Relaxed crystal structures

Na4HgP2 (R-3m), relaxed in PBE:
{"group": "R-3m", "cell": {"a": 5.024, "c": 25.729}, "sites": [["Na", "6c", 0, 0, 0.207], ["Na", "6c", 0, 0, 0.404], ["Hg", "3a", 0, 0, 0], ["P", "6c", 0, 0, 0.0937]]}

Na2PtP2 (Cmcm), relaxed in PBE:
{"group": "Cmcm", "cell": {"a": 9.42, "b": 7.14, "c": 6.057}, "sites": [["Na", "8g", 0.2065, 0.5875, 0.25], ["Pt", "4c", 0, 0.9427, 0.25], ["P", "8f", 0, 0.2578, 0.0607]]}

Na2AuP (Cmcm), relaxed in PBE:
{"group": "Cmcm", "cell": {"a": 8.759, "b": 6.84, "c": 5.896}, "sites": [["Na", "8g", 0.18, 0.6463, 0.25], ["Au", "4a", 0, 0, 0], ["P", "4c", 0, 0.2796, 0.25]]}
